Relaxed structures from a DFT study of interstitial O at the metastable form of the coincidence interface of RuAl(110) with O-terminated α-quartz SiO2(0001)

They can include metastable forms and reference structures, such as a clean host or a free molecule. Learned potentials proposed many of the starting structures, and made any amorphous part.

A periodic cell (Al66O73Ru66Si30), relaxed in r2SCAN with the first 38 atoms held:
235
Lattice="0 8.4365 0 -14.9137 0 0 -0.3775 -0.368 24.6038" pbc="T T T"
Si -12.149 1.539 21.187
Si -7.109 1.477 21.15
Si -4.589 5.694 21.161
Si -9.642 5.775 21.164
Si -2.191 1.655 21.312
Si -14.53 5.957 21.252
O -5.841 2.028 22.003
O -3.254 6.054 22.018
O -13.243 0.809 22.143
O -10.845 1.827 22.109
O -10.687 4.999 22.146
O -5.65 5.104 22.238
O -13.221 6.101 22.187
O -8.434 6.204 22.179
O -8.008 0.705 22.294
O -0.905 1.721 22.322
O -3.345 1.263 22.426
O -0.666 5.483 22.448
Al -5.066 1.272 23.49
Al -14.29 1.354 23.508
Al -2.251 5.518 23.451
Ru -9.938 3.483 23.61
Ru -6.444 3.463 23.625
Al -11.145 5.762 23.739
Ru -9.379 7.643 23.668
Ru -12.75 7.711 23.694
Ru -3.587 7.673 23.72
Al -10.987 1.09 23.755
Al -8.199 1.656 23.828
Ru -0.695 3.489 23.822
Al -8.128 5.328 23.751
Al -14.022 5.457 23.793
Ru -6.732 7.784 23.785
Al -2.129 1.328 23.922
Ru -3.637 3.45 23.909
Al -5.231 5.747 23.873
Ru -0.716 7.587 23.914
Ru -12.616 3.34 23.998
Ru -6.233 1.721 1.11
Ru -12.243 1.821 1.06
Ru -3.234 5.914 1.118
Ru -9.238 5.963 1.14
Ru -0.338 6.012 1.15
Ru -9.255 1.732 1.187
Ru -0.24 1.708 1.207
Ru -3.329 1.764 1.194
Al -7.755 3.847 1.169
Ru -12.213 5.931 1.183
Ru -6.292 5.969 1.186
Al -10.735 8.055 1.159
Al -4.746 8.059 1.205
Al -1.736 3.823 1.301
Al -13.812 3.899 1.33
Al -10.629 3.88 1.315
Al -4.836 3.871 1.258
Al -13.651 8.067 1.265
Al -7.772 8.072 1.261
Al -1.849 8.11 1.285
Al -13.684 1.738 3.325
Al -7.719 1.722 3.29
Al -1.787 1.735 3.309
Al -10.754 1.751 3.298
Al -4.788 1.75 3.316
Ru -9.206 3.834 3.343
Ru -3.275 3.843 3.329
Ru -12.221 3.857 3.341
Ru -6.282 3.861 3.312
Al -13.729 5.965 3.308
Al -10.707 5.951 3.298
Al -7.781 5.979 3.298
Al -4.733 5.953 3.27
Al -1.786 5.963 3.309
Ru -12.203 8.063 3.308
Ru -9.261 8.081 3.306
Ru -6.241 8.062 3.315
Ru -3.284 8.072 3.322
Ru -0.283 8.071 3.331
Ru -0.298 3.844 3.382
Ru -12.22 1.734 5.434
Ru -3.273 1.746 5.438
Ru -0.288 1.744 5.428
Ru -9.233 1.754 5.423
Ru -6.233 1.755 5.439
Al -10.752 3.845 5.439
Al -4.747 3.858 5.408
Ru -9.24 5.939 5.432
Ru -12.215 5.959 5.41
Ru -6.243 5.96 5.376
Ru -3.249 5.964 5.415
Ru -0.304 5.956 5.428
Al -13.714 8.063 5.441
Al -10.733 8.067 5.419
Al -7.754 8.073 5.397
Al -4.728 8.074 5.411
Al -1.777 8.078 5.434
Al -7.723 3.85 5.452
Al -1.797 3.847 5.473
Al -13.686 3.851 5.469
Al -4.742 5.974 7.432
Al -13.737 1.737 7.529
Al -10.735 1.742 7.515
Al -7.7 1.738 7.494
Al -1.777 1.754 7.52
Al -13.732 5.965 7.477
Al -10.733 5.952 7.529
Al -7.684 5.97 7.468
Ru -9.267 8.048 7.511
Ru -6.186 8.088 7.467
Al -4.726 1.749 7.609
Ru -6.22 3.849 7.576
Ru -12.202 3.867 7.614
Ru -9.203 3.852 7.57
Ru -3.304 3.855 7.561
Ru -0.276 3.854 7.551
Al -1.781 5.96 7.599
Ru -12.225 8.053 7.555
Ru -3.235 8.078 7.553
Ru -0.312 8.06 7.561
Al -7.702 8.046 9.329
Al -1.774 3.967 9.506
Ru -9.207 1.693 9.611
Ru -6.096 6.013 9.643
Al -13.73 8.114 9.569
Al -4.689 8.169 9.61
Ru -12.188 1.75 9.66
Al -13.774 3.763 9.672
Al -10.543 3.806 9.695
Al -4.804 3.792 9.725
Ru -7.727 3.936 9.65
Ru -12.329 5.886 9.722
Ru -9.151 5.968 9.725
Ru -3.409 5.966 9.689
Al -10.857 8.029 9.656
Al -1.782 7.987 9.68
Ru -6.272 1.718 9.799
Ru -0.35 1.729 9.816
Ru -3.127 1.791 9.832
Ru -0.184 5.959 9.835
Ru -6.837 -0.163 11.53
Ru -9.119 8.009 11.534
Ru -12.127 3.751 11.598
Ru -10.711 5.806 11.561
Ru -10.734 1.557 11.668
Al -7.918 2.434 11.702
Al -1.894 5.736 11.719
Al -4.629 1.635 11.833
Al -1.421 2.678 11.851
Al -7.059 5.651 11.9
Al -13.984 1.294 12.021
Al -13.531 6.314 12.11
O -12.479 2.037 12.642
O -2.249 4.116 12.676
O -4.952 0.157 12.785
O -7.389 4.153 12.773
O -14.442 8.114 12.836
O -13.529 4.663 12.946
O -10.292 0.175 13.055
O -4.501 2.819 13.094
O -12.051 6.729 13.095
O -1.766 6.744 13.118
O -8.962 2.376 13.173
O -14.989 2.484 13.158
O -6.668 6.752 13.264
Si -3.424 3.729 13.813
Si -0.802 7.763 13.86
Si -14.066 3.564 14.033
Si -8.346 3.607 13.997
Si -5.815 7.933 13.992
Si -11.248 7.752 14.051
O -1.689 0.585 14.391
O -4.133 5.022 14.447
O -9.433 4.675 14.525
O -6.819 0.588 14.645
O -12.258 0.294 14.832
O -12.985 2.868 15.043
O -2.647 2.946 14.995
O -14.991 4.478 14.997
O -10.257 7.055 15.124
O -7.426 3.122 15.233
O -15.017 7.119 15.173
O -4.896 7.376 15.194
Si -2.057 1.587 15.616
Si -4.431 5.935 15.743
Si -12.295 1.596 15.784
Si -7.036 1.665 15.822
Si -9.603 5.727 15.753
Si -14.625 5.755 15.92
O -10.788 1.892 16.314
O -13.056 5.821 16.3
O -0.715 1.928 16.443
O -8.149 5.983 16.405
O -5.663 1.844 16.643
O -3.061 6.125 16.57
O -3.142 0.981 16.653
O -5.592 5.307 16.69
O -8.249 1.163 16.756
O -10.597 5.161 16.899
O -13.193 1.203 17.074
O -0.549 5.595 17.281
Si -9.692 1.426 17.425
Si -4.471 1.236 17.534
Si -12.054 5.479 17.525
Si -7.011 5.494 17.455
Si -14.675 1.444 17.648
Si -2.084 5.641 17.749
O -10.098 0.03 18.137
O -4.908 -0.174 18.179
O -7.434 4.105 18.178
O -2.504 4.164 18.225
O -0.345 0.071 18.265
O -12.59 4.174 18.31
O -9.576 2.603 18.529
O -6.895 6.631 18.6
O -11.998 6.718 18.564
O -4.205 2.269 18.755
O -14.623 2.566 18.816
O -2.142 6.681 18.987
Si -8.508 3.56 19.272
Si -5.932 7.713 19.301
Si -11.045 7.818 19.275
Si -3.428 3.525 19.373
Si -13.583 3.626 19.457
Si -1.164 7.859 19.488
O -6.794 0.485 19.92
O -11.913 0.574 19.917
O -4.429 4.642 19.943
O -9.252 4.823 19.927
O -14.431 4.834 20.111
O -2.095 0.531 20.187
O -7.82 2.754 20.478
O -10.218 7.123 20.474
O -5.109 7.072 20.517
O -12.734 2.94 20.637
O -2.494 3.065 20.62
O -15.031 7.328 20.595

A periodic cell (Al66O73Ru66Si30), relaxed in r2SCAN with the first 38 atoms held:
235
Lattice="0 8.4365 0 -14.9137 0 0 -0.3775 -0.368 24.6038" pbc="T T T"
Si -12.149 1.539 21.187
Si -7.109 1.477 21.15
Si -4.589 5.694 21.161
Si -9.642 5.775 21.164
Si -2.191 1.655 21.312
Si -14.53 5.957 21.252
O -5.841 2.028 22.003
O -3.254 6.054 22.018
O -13.243 0.809 22.143
O -10.845 1.827 22.109
O -10.687 4.999 22.146
O -5.65 5.104 22.238
O -13.221 6.101 22.187
O -8.434 6.204 22.179
O -8.008 0.705 22.294
O -0.905 1.721 22.322
O -3.345 1.263 22.426
O -0.666 5.483 22.448
Al -5.066 1.272 23.49
Al -14.29 1.354 23.508
Al -2.251 5.518 23.451
Ru -9.938 3.483 23.61
Ru -6.444 3.463 23.625
Al -11.145 5.762 23.739
Ru -9.379 7.643 23.668
Ru -12.75 7.711 23.694
Ru -3.587 7.673 23.72
Al -10.987 1.09 23.755
Al -8.199 1.656 23.828
Ru -0.695 3.489 23.822
Al -8.128 5.328 23.751
Al -14.022 5.457 23.793
Ru -6.732 7.784 23.785
Al -2.129 1.328 23.922
Ru -3.637 3.45 23.909
Al -5.231 5.747 23.873
Ru -0.716 7.587 23.914
Ru -12.616 3.34 23.998
Ru -6.233 1.724 1.111
Ru -12.241 1.823 1.062
Ru -3.233 5.917 1.115
Ru -9.238 5.965 1.141
Ru -9.255 1.735 1.188
Ru -0.238 1.711 1.208
Ru -3.327 1.768 1.195
Al -7.756 3.849 1.168
Ru -12.212 5.933 1.182
Ru -6.293 5.973 1.185
Ru -0.334 6.015 1.151
Al -10.734 8.057 1.159
Al -4.745 8.062 1.203
Al -1.733 3.826 1.3
Al -13.808 3.901 1.332
Al -10.63 3.883 1.317
Al -4.836 3.874 1.258
Al -13.647 8.07 1.265
Al -7.772 8.076 1.261
Al -1.847 8.113 1.285
Al -13.677 1.744 3.332
Al -7.718 1.728 3.294
Al -1.777 1.739 3.316
Al -10.752 1.757 3.306
Al -4.792 1.757 3.32
Ru -9.205 3.84 3.345
Ru -3.27 3.846 3.325
Ru -12.216 3.863 3.346
Ru -6.283 3.867 3.309
Al -13.722 5.97 3.312
Al -10.707 5.957 3.302
Al -7.781 5.987 3.295
Al -4.729 5.958 3.264
Al -1.784 5.969 3.304
Ru -12.199 8.07 3.309
Ru -9.262 8.088 3.307
Ru -6.239 8.069 3.312
Ru -3.284 8.08 3.318
Ru -0.276 8.076 3.33
Ru -0.292 3.849 3.383
Ru -9.233 1.769 5.433
Ru -6.241 1.769 5.448
Ru -3.27 1.754 5.431
Ru -0.27 1.75 5.441
Al -4.745 3.866 5.396
Ru -12.21 5.965 5.423
Ru -9.237 5.952 5.432
Ru -6.238 5.97 5.366
Ru -3.244 5.971 5.406
Ru -0.303 5.961 5.422
Al -13.702 8.069 5.441
Al -10.731 8.078 5.421
Al -7.753 8.086 5.394
Al -4.729 8.086 5.408
Al -1.775 8.088 5.422
Ru -12.214 1.742 5.455
Al -1.79 3.85 5.468
Al -13.674 3.858 5.475
Al -10.748 3.855 5.45
Al -7.725 3.863 5.454
Al -7.67 5.988 7.446
Al -4.74 5.992 7.418
Al -7.721 1.752 7.529
Al -1.782 1.765 7.511
Ru -3.304 3.87 7.546
Ru -0.265 3.852 7.55
Al -13.738 5.971 7.475
Al -10.73 5.957 7.521
Ru -9.263 8.068 7.512
Ru -6.19 8.106 7.465
Ru -3.23 8.086 7.542
Ru -0.309 8.072 7.542
Al -13.693 1.746 7.589
Al -10.726 1.759 7.556
Al -4.721 1.759 7.599
Ru -12.195 3.859 7.642
Ru -9.194 3.862 7.582
Ru -6.212 3.859 7.568
Al -1.772 5.969 7.592
Ru -12.215 8.063 7.567
Al -7.712 8.104 9.339
Al -1.781 3.979 9.483
Al -13.741 8.1 9.535
Ru -7.693 4 9.635
Ru -6.089 6.05 9.633
Al -10.821 8.071 9.622
Al -4.682 8.188 9.597
Ru -9.236 1.732 9.705
Al -13.79 3.789 9.679
Al -4.797 3.809 9.716
Al -10.542 3.856 9.713
Ru -12.327 5.911 9.705
Ru -9.117 6.014 9.672
Ru -3.41 5.98 9.68
Al -1.782 7.995 9.665
Ru -6.253 1.729 9.783
Ru -0.359 1.721 9.773
Ru -3.142 1.806 9.826
Ru -12.207 1.77 9.869
Ru -0.194 5.962 9.857
Ru -10.704 5.973 11.459
Ru -6.821 8.223 11.539
Al -7.699 2.545 11.642
Ru -12.075 3.768 11.644
Ru -9.12 8.056 11.583
Al -1.924 5.716 11.718
Al -4.624 1.635 11.819
Al -1.496 2.663 11.779
Ru -10.548 1.802 11.912
Al -7.067 5.658 11.87
Al -14.234 1.14 11.975
O -12.527 1.625 11.959
Al -13.547 6.315 12.105
O -2.257 4.084 12.682
O -4.952 0.153 12.774
O -7.305 4.17 12.802
O -14.526 8.014 12.868
O -8.856 2.39 13.049
O -13.526 4.687 12.968
O -12.043 6.806 13.029
O -14.96 2.449 13.114
O -4.525 2.803 13.103
O -10.179 0.251 13.195
O -1.873 6.692 13.152
O -6.643 6.73 13.254
Si -3.436 3.702 13.816
Si -0.883 7.676 13.899
Si -14.071 3.547 13.991
Si -8.307 3.607 13.97
Si -11.215 7.757 14.034
Si -5.797 7.912 13.984
O -1.706 0.539 14.421
O -9.431 4.617 14.514
O -4.135 4.993 14.46
O -6.82 0.545 14.646
O -12.26 0.26 14.823
O -12.873 2.792 14.808
O -2.659 2.912 14.994
O -14.96 4.375 15.05
O -10.285 6.987 15.112
O -7.438 3.066 15.208
O -15.073 7.024 15.189
O -4.87 7.365 15.182
Si -2.07 1.563 15.628
Si -12.266 1.588 15.73
Si -9.606 5.678 15.741
Si -4.419 5.923 15.744
Si -7.029 1.625 15.819
Si -14.624 5.684 15.943
O -10.762 1.88 16.271
O -13.052 5.787 16.298
O -0.722 1.918 16.438
O -8.149 5.946 16.382
O -5.653 1.831 16.626
O -3.043 6.111 16.566
O -3.137 0.967 16.685
O -5.586 5.312 16.695
O -8.236 1.138 16.767
O -10.592 5.118 16.898
O -13.189 1.294 17.022
O -0.539 5.532 17.307
Si -9.686 1.423 17.413
Si -4.478 1.227 17.544
Si -12.043 5.464 17.525
Si -7.013 5.489 17.451
Si -14.668 1.46 17.637
Si -2.079 5.627 17.756
O -10.108 0.035 18.127
O -4.923 -0.184 18.177
O -7.429 4.1 18.177
O -2.522 4.158 18.233
O -0.297 0.071 18.259
O -12.584 4.168 18.318
O -9.576 2.608 18.507
O -11.989 6.717 18.546
O -6.916 6.633 18.59
O -4.228 2.264 18.763
O -14.626 2.572 18.811
O -2.123 6.695 18.97
Si -8.511 3.558 19.267
Si -5.947 7.706 19.301
Si -11.045 7.818 19.271
Si -3.446 3.519 19.381
Si -13.585 3.627 19.461
Si -1.141 7.869 19.477
O -6.801 0.481 19.92
O -11.916 0.573 19.913
O -4.442 4.642 19.943
O -9.254 4.82 19.925
O -14.434 4.834 20.111
O -2.073 0.546 20.17
O -7.826 2.748 20.471
O -10.217 7.121 20.466
O -5.117 7.066 20.511
O -12.738 2.938 20.638
O -2.507 3.065 20.625
O -15.022 7.329 20.589

A periodic cell (Al66O73Ru66Si30, net moment 0.4 μB), relaxed in r2SCAN with the first 38 atoms held:
235
Lattice="0 8.4365 0 -14.9137 0 0 -0.3775 -0.368 24.6038" pbc="T T T"
Si -12.149 1.539 21.187
Si -7.109 1.477 21.15
Si -4.589 5.694 21.161
Si -9.642 5.775 21.164
Si -2.191 1.655 21.312
Si -14.53 5.957 21.252
O -5.841 2.028 22.003
O -3.254 6.054 22.018
O -13.243 0.809 22.143
O -10.845 1.827 22.109
O -10.687 4.999 22.146
O -5.65 5.104 22.238
O -13.221 6.101 22.187
O -8.434 6.204 22.179
O -8.008 0.705 22.294
O -0.905 1.721 22.322
O -3.345 1.263 22.426
O -0.666 5.483 22.448
Al -5.066 1.272 23.49
Al -14.29 1.354 23.508
Al -2.251 5.518 23.451
Ru -9.938 3.483 23.61
Ru -6.444 3.463 23.625
Al -11.145 5.762 23.739
Ru -9.379 7.643 23.668
Ru -12.75 7.711 23.694
Ru -3.587 7.673 23.72
Al -10.987 1.09 23.755
Al -8.199 1.656 23.828
Ru -0.695 3.489 23.822
Al -8.128 5.328 23.751
Al -14.022 5.457 23.793
Ru -6.732 7.784 23.785
Al -2.129 1.328 23.922
Ru -3.637 3.45 23.909
Al -5.231 5.747 23.873
Ru -0.716 7.587 23.914
Ru -12.616 3.34 23.998
Ru -6.231 1.717 1.109
Ru -12.243 1.821 1.059
Ru -3.233 5.911 1.117
Ru -9.238 5.96 1.141
Ru -9.252 1.728 1.186
Ru -0.243 1.704 1.206
Ru -3.33 1.762 1.192
Al -7.753 3.844 1.169
Ru -12.213 5.907 1.17
Ru -6.292 5.967 1.186
Ru -0.338 6.009 1.151
Al -10.734 8.051 1.156
Al -4.745 8.056 1.205
Al -1.736 3.82 1.304
Al -13.83 3.889 1.342
Al -10.615 3.869 1.32
Al -4.837 3.869 1.26
Al -13.65 8.062 1.262
Al -7.771 8.068 1.262
Al -1.85 8.107 1.285
Al -13.684 1.736 3.326
Al -10.754 1.747 3.299
Al -7.715 1.716 3.288
Al -4.787 1.747 3.315
Al -1.787 1.729 3.308
Ru -9.201 3.831 3.348
Ru -3.273 3.839 3.329
Ru -12.219 3.853 3.336
Ru -6.282 3.857 3.315
Al -10.708 5.947 3.298
Al -4.732 5.948 3.27
Al -13.727 5.96 3.311
Al -7.78 5.977 3.298
Al -1.786 5.961 3.312
Ru -12.204 8.059 3.3
Ru -9.261 8.076 3.304
Ru -6.238 8.057 3.315
Ru -3.284 8.068 3.322
Ru -0.281 8.066 3.33
Ru -0.302 3.84 3.39
Ru -12.22 1.73 5.436
Ru -6.233 1.75 5.437
Ru -3.271 1.74 5.436
Ru -0.288 1.74 5.426
Ru -9.233 1.75 5.415
Al -10.752 3.84 5.444
Al -4.743 3.85 5.405
Ru -9.24 5.935 5.431
Ru -12.212 5.954 5.416
Ru -6.242 5.952 5.377
Ru -3.25 5.96 5.415
Ru -0.299 5.95 5.431
Al -13.711 8.058 5.437
Al -10.738 8.063 5.411
Al -7.75 8.068 5.393
Al -4.729 8.07 5.413
Al -1.774 8.071 5.433
Al -13.678 3.846 5.472
Al -7.726 3.845 5.46
Al -1.798 3.843 5.477
Al -4.743 5.969 7.433
Al -13.74 1.731 7.525
Al -10.732 1.737 7.51
Al -7.706 1.728 7.489
Al -1.776 1.748 7.519
Al -10.732 5.947 7.534
Al -13.724 5.955 7.485
Al -7.684 5.969 7.466
Ru -9.266 8.048 7.494
Ru -6.187 8.083 7.47
Al -4.721 1.74 7.606
Ru -9.202 3.846 7.593
Ru -6.215 3.838 7.575
Ru -3.305 3.848 7.562
Ru -0.273 3.848 7.551
Ru -12.194 3.856 7.625
Al -1.779 5.953 7.597
Ru -12.225 8.051 7.552
Ru -3.233 8.072 7.551
Ru -0.31 8.052 7.561
Al -7.714 8.044 9.327
Al -1.773 3.96 9.506
Ru -12.184 1.741 9.642
Ru -9.21 1.693 9.616
Ru -7.683 3.931 9.632
Al -10.836 8.028 9.633
Al -13.729 8.111 9.569
Al -4.683 8.164 9.608
Al -13.774 3.756 9.677
Al -10.539 3.815 9.743
Al -4.781 3.786 9.735
Ru -12.325 5.896 9.74
Ru -9.155 5.975 9.696
Ru -6.103 6.005 9.65
Ru -3.407 5.961 9.683
Al -1.78 7.98 9.68
Ru -6.273 1.717 9.796
Ru -0.35 1.72 9.814
Ru -3.122 1.783 9.835
Ru -0.189 5.95 9.833
Ru -9.107 8.002 11.531
Ru -6.814 8.263 11.523
Ru -12.16 3.717 11.594
Ru -10.719 5.84 11.584
Ru -10.748 1.546 11.662
Al -7.938 2.392 11.712
Al -1.907 5.724 11.719
Al -4.627 1.629 11.835
Al -1.442 2.664 11.849
Al -7.149 5.685 11.9
Al -14.023 1.269 12.025
Al -13.545 6.295 12.12
O -12.502 1.99 12.618
O -2.261 4.105 12.677
O -7.448 4.151 12.729
O -4.956 0.149 12.788
O -14.468 8.096 12.838
O -13.566 4.648 12.947
O -10.319 0.148 13.043
O -4.518 2.817 13.095
O -12.094 6.713 13.14
O -1.787 6.726 13.123
O -8.944 2.329 13.209
O -15.011 2.466 13.164
O -6.679 6.74 13.279
Si -3.436 3.721 13.816
Si -0.822 7.744 13.866
Si -14.093 3.554 14.038
Si -8.348 3.595 13.994
Si -5.822 7.924 13.996
Si -11.266 7.743 14.062
O -1.705 0.565 14.4
O -9.44 4.653 14.533
O -4.136 5.014 14.456
O -6.817 0.586 14.649
O -12.26 0.292 14.851
O -12.99 2.86 15.024
O -2.658 2.929 14.992
O -15.008 4.46 15.017
O -10.259 7.045 15.121
O -7.392 3.137 15.214
O -15.027 7.101 15.174
O -4.898 7.372 15.195
Si -2.067 1.576 15.619
Si -4.433 5.932 15.747
Si -12.301 1.602 15.788
Si -7.03 1.676 15.816
Si -9.606 5.717 15.753
Si -14.632 5.742 15.927
O -10.797 1.907 16.318
O -13.062 5.811 16.303
O -0.722 1.921 16.441
O -8.15 5.974 16.401
O -5.663 1.845 16.646
O -3.061 6.126 16.573
O -3.145 0.975 16.664
O -8.256 1.189 16.743
O -5.591 5.307 16.699
O -10.599 5.157 16.904
O -13.198 1.217 17.08
O -0.551 5.593 17.293
Si -9.696 1.435 17.422
Si -4.476 1.233 17.54
Si -12.057 5.477 17.527
Si -7.014 5.492 17.456
Si -14.683 1.446 17.65
Si -2.088 5.64 17.754
O -10.096 0.035 18.131
O -4.914 -0.178 18.181
O -7.435 4.102 18.179
O -2.51 4.162 18.226
O -0.347 0.071 18.267
O -12.591 4.173 18.316
O -9.58 2.603 18.535
O -6.905 6.63 18.601
O -11.998 6.722 18.56
O -4.21 2.265 18.762
O -14.633 2.569 18.818
O -2.146 6.68 18.992
Si -8.509 3.559 19.274
Si -5.939 7.709 19.302
Si -11.042 7.82 19.271
Si -3.432 3.523 19.375
Si -13.588 3.625 19.459
Si -1.166 7.858 19.489
O -6.798 0.484 19.92
O -11.909 0.577 19.916
O -4.431 4.641 19.944
O -9.252 4.823 19.928
O -14.435 4.834 20.112
O -2.096 0.531 20.187
O -7.82 2.755 20.481
O -10.217 7.123 20.47
O -5.115 7.07 20.518
O -12.742 2.938 20.641
O -2.495 3.066 20.621
O -15.032 7.328 20.595

A slab (Al66O73Ru66Si30, net moment 6.7 μB), relaxed in r2SCAN with the first 38 atoms held:
235
Lattice="0 8.4365 0 -14.9137 0 0 0 0 36.83" pbc="T T F"
Si -7.109 1.477 15.143
Si -12.149 1.539 15.18
Si -4.589 5.694 15.153
Si -9.642 5.775 15.157
Si -14.53 5.957 15.245
Si -2.191 1.655 15.305
O -5.841 2.028 15.995
O -3.254 6.054 16.011
O -13.243 0.809 16.136
O -10.845 1.827 16.102
O -10.687 4.999 16.139
O -5.65 5.104 16.231
O -13.221 6.101 16.18
O -8.434 6.204 16.172
O -8.008 0.705 16.287
O -0.905 1.721 16.315
O -3.345 1.263 16.419
O -0.666 5.483 16.441
Al -2.251 5.518 17.443
Al -5.066 1.272 17.483
Al -14.29 1.354 17.501
Ru -9.938 3.483 17.603
Ru -6.444 3.463 17.618
Al -10.987 1.09 17.748
Al -8.128 5.328 17.744
Al -11.145 5.762 17.732
Ru -9.379 7.643 17.661
Ru -12.75 7.711 17.687
Ru -3.587 7.673 17.713
Al -8.199 1.656 17.82
Ru -0.695 3.489 17.815
Al -14.022 5.457 17.786
Ru -6.732 7.784 17.778
Al -2.129 1.328 17.915
Ru -3.637 3.45 17.902
Al -5.231 5.747 17.865
Ru -0.716 7.587 17.907
Ru -12.616 3.34 17.99
O -3.821 2.892 6.539
O -10.697 7.764 6.5
O -8.726 2.834 6.585
O -1.264 7.031 6.572
O -6.331 7.066 6.593
O -13.502 3.028 6.669
O -9.625 2.01 7.645
O -4.757 2.113 7.599
O -12.023 5.123 7.56
O -2.283 6.342 7.617
O -7.226 6.279 7.684
O -12.547 6.458 7.764
Si -13.149 3.913 7.931
Si -11.303 7.562 7.981
Si -8.735 3.277 8.139
Si -3.821 3.349 8.089
Si -6.302 7.538 8.138
Si -1.307 7.548 8.104
O -1.892 0.548 8.482
O -12.095 0.375 8.635
O -4.468 4.713 8.588
O -6.962 0.452 8.654
O -9.457 4.583 8.675
O -14.4 4.664 8.667
O -12.455 2.996 9.1
O -7.484 2.982 9.123
O -2.606 3.001 9.09
O -10.19 7.079 9.074
O -5.051 7.221 9.111
O -0.147 7.214 9.167
Si -12.057 1.57 9.707
Si -2.03 1.614 9.683
Si -4.547 5.822 9.748
Si -6.997 1.593 9.786
Si -14.494 5.815 9.77
Si -9.589 5.757 9.76
O -10.559 1.692 10.327
O -0.614 1.909 10.382
O -8.134 6.03 10.434
O -5.543 1.827 10.461
O -13.071 6.063 10.488
O -3.117 6.084 10.458
O -3.046 1.029 10.808
O -8.038 1.141 10.942
O -13.061 1.204 10.948
O -5.604 5.308 10.861
O -0.609 5.372 10.948
O -10.581 5.28 10.956
Si -9.539 1.323 11.506
Si -4.47 1.254 11.524
Si -7.06 5.506 11.522
Si -14.528 1.446 11.557
Si -12.03 5.562 11.597
Si -2.06 5.599 11.58
O -4.973 8.287 12.148
O -7.489 4.095 12.197
O -2.526 4.18 12.2
O -9.949 8.374 12.235
O -0.192 0.1 12.255
O -12.525 4.218 12.345
O -9.568 2.526 12.595
O -4.3 2.311 12.747
O -14.515 2.57 12.733
O -6.953 6.622 12.693
O -11.963 6.725 12.719
O -2.001 6.704 12.778
Si -8.538 3.542 13.297
Si -3.447 3.536 13.341
Si -5.948 7.715 13.302
Si -10.984 7.83 13.34
Si -13.545 3.64 13.443
Si -1.098 7.883 13.409
O -6.798 0.495 13.923
O -11.862 0.619 13.9
O -4.43 4.652 13.942
O -9.295 4.821 13.919
O -14.431 4.823 14.111
O -2.047 0.528 14.164
O -7.826 2.78 14.526
O -5.09 7.086 14.511
O -2.517 3.05 14.593
O -10.2 7.173 14.587
O -0.129 7.316 14.581
O -12.748 2.947 14.666
Ru -6.612 1.348 19.707
Ru -12.627 1.458 19.655
Ru -3.616 5.543 19.719
Ru -9.618 5.591 19.742
Ru -0.725 5.644 19.749
Al -11.113 7.685 19.75
Ru -0.626 1.337 19.804
Ru -9.632 1.363 19.782
Ru -3.714 1.396 19.79
Al -8.131 3.478 19.767
Ru -12.593 5.54 19.767
Ru -6.674 5.602 19.783
Al -5.127 7.687 19.805
Al -14.214 3.525 19.939
Al -10.998 3.503 19.917
Al -5.221 3.503 19.858
Al -2.123 3.453 19.901
Al -14.032 7.696 19.857
Al -8.158 7.7 19.858
Al -2.236 7.74 19.884
Al -14.077 1.371 21.924
Al -11.139 1.384 21.886
Al -8.105 1.353 21.879
Al -5.172 1.377 21.916
Al -2.177 1.362 21.905
Ru -12.608 3.487 21.936
Ru -9.584 3.469 21.943
Ru -6.664 3.487 21.921
Ru -3.665 3.475 21.936
Al -14.114 5.595 21.902
Al -11.096 5.579 21.902
Al -8.155 5.608 21.902
Al -5.131 5.581 21.874
Al -2.178 5.595 21.922
Ru -12.583 7.694 21.891
Ru -9.647 7.707 21.907
Ru -6.634 7.691 21.911
Ru -3.677 7.697 21.924
Ru -0.668 7.699 21.924
Ru -0.695 3.477 21.986
Ru -12.608 1.373 24.02
Ru -9.627 1.381 24
Ru -6.636 1.379 24.027
Ru -3.657 1.369 24.032
Ru -0.686 1.376 24.028
Al -11.122 3.482 24.041
Al -5.137 3.475 24.045
Ru -12.614 5.584 24.009
Ru -9.62 5.579 24.027
Ru -6.63 5.575 24.006
Ru -3.667 5.592 24.029
Ru -0.683 5.584 24.031
Al -14.079 7.698 24.01
Al -11.131 7.695 24.023
Al -8.14 7.697 24.004
Al -5.161 7.701 24.005
Al -2.163 7.696 24.018
Al -14.092 3.478 24.077
Al -8.119 3.48 24.067
Al -2.193 3.481 24.085
Al -14.122 1.38 26.126
Al -11.118 1.381 26.086
Al -8.126 1.36 26.07
Al -5.131 1.384 26.149
Al -14.112 5.582 26.121
Al -11.132 5.583 26.086
Al -8.083 5.598 26.102
Al -5.158 5.576 26.125
Ru -9.656 7.693 26.121
Ru -6.619 7.698 26.105
Ru -3.679 7.703 26.089
Ru -0.655 7.698 26.102
Al -2.177 1.383 26.165
Ru -12.587 3.48 26.182
Ru -9.571 3.49 26.208
Ru -6.654 3.474 26.207
Ru -3.671 3.475 26.195
Ru -0.697 3.479 26.185
Al -2.19 5.578 26.168
Ru -12.623 7.703 26.157
Al -2.194 7.693 28.002
Al -8.158 7.724 28.056
Ru -9.649 1.355 28.206
Ru -6.662 1.357 28.224
Al -14.114 3.478 28.225
Ru -9.651 5.632 28.203
Al -14.11 7.705 28.216
Al -5.088 7.687 28.185
Ru -12.589 1.401 28.258
Al -10.994 3.489 28.288
Al -5.204 3.475 28.317
Al -2.153 3.494 28.294
Ru -12.584 5.569 28.259
Ru -6.611 5.645 28.334
Ru -3.702 5.578 28.328
Al -11.22 7.708 28.274
Ru -0.686 1.335 28.395
Ru -3.665 1.394 28.431
Ru -8.078 3.502 28.414
Ru -0.669 5.622 28.362
Al -5.258 0.963 30.225
Al -8.195 1.532 30.22
Al -2.127 6.221 30.218
Ru -6.97 7.578 30.152
Ru -9.543 7.701 30.239
Al -2.166 0.667 30.275
Ru -11.064 1.294 30.258
Al -14.045 1.668 30.263
Ru -12.392 3.491 30.321
Al -14.045 5.303 30.255
Al -8.305 5.279 30.274
Ru -11.05 5.69 30.261
O -2.175 7.639 31.2
